Computed properties of Zn2V3InO8 (R-3m)

This crystal was built from Zn2V3MnO8 (C2/m; itself a constructed crystal) by replacing Mn by In.

How was it computed?
The geometry is from PBEsol (VASP, 520 eV cutoff) under symmetry constraints. Values from the machine-learned potential PET-OMat-S follow a separate relaxation.

Computing times, on virtual CPUs of a shared Intel Xeon server
Method | k-points | One run
PBEsol (VASP) | 7×7×7 | 2.5 min on 8 CPUs
r2SCAN (VASP) | 7×7×7 | 7.6 min on 16 CPUs
HSE06 (VASP) | 4×4×4 | 96 min on 16 CPUs
PET-OMat-S | n/a | under 1 s on 1 CPU
One run is the wall time to compute the 14-atom cell from scratch, at fixed geometry with those k-points, plus any analysis of its bands, orbitals and charges, which differs between methods.

PBEsol often misses the gap of magnetic compounds like this one. The density of states is a broadened average over interpolated bands, and can be 20% or more from the value at the Fermi level itself. Bulk Zn2V3InO8 was computed with parallel spins. At its relaxed geometry under PBEsol, one antiparallel start ends about 15 meV per magnetic atom higher, and no other order was tried.

Where are the atoms?
data_Zn2V3InO8
_symmetry_space_group_name_H-M 'R-3m'
_symmetry_Int_Tables_number 166
_cell_length_a 5.886
_cell_length_b 5.886
_cell_length_c 15.327
_cell_angle_alpha 90
_cell_angle_beta 90
_cell_angle_gamma 120
loop_
_atom_site_label
_atom_site_fract_x
_atom_site_fract_y
_atom_site_fract_z
O1 0 0 0.2403
O2 0.1582 0.3163 0.0923
V1 0 0.5 0.5
In1 0 0 0
Zn1 0 0 0.3733

What does the calculation predict?
Formation energy (eV/atom): PBEsol gives −1.948
Spin moment per atom (μB): PBEsol gives 0.43
Volume per atom (Å³): PBEsol gives 10.95, PET-OMat-S gives 11.75
Bulk modulus (GPa): PET-OMat-S gives 155
Density of states within 0.4 eV of E_F (states/eV per atom): PBEsol gives 0.48

It has no band gap in PBEsol, and the states at the Fermi level are mainly V d. PBEsol+DMFT in the program w2dynamics has no result, as its self-consistent loop didn't settle.

What is known of its stability?
At 0 K, PET-OMat-S finds no imaginary vibration at the zone centre.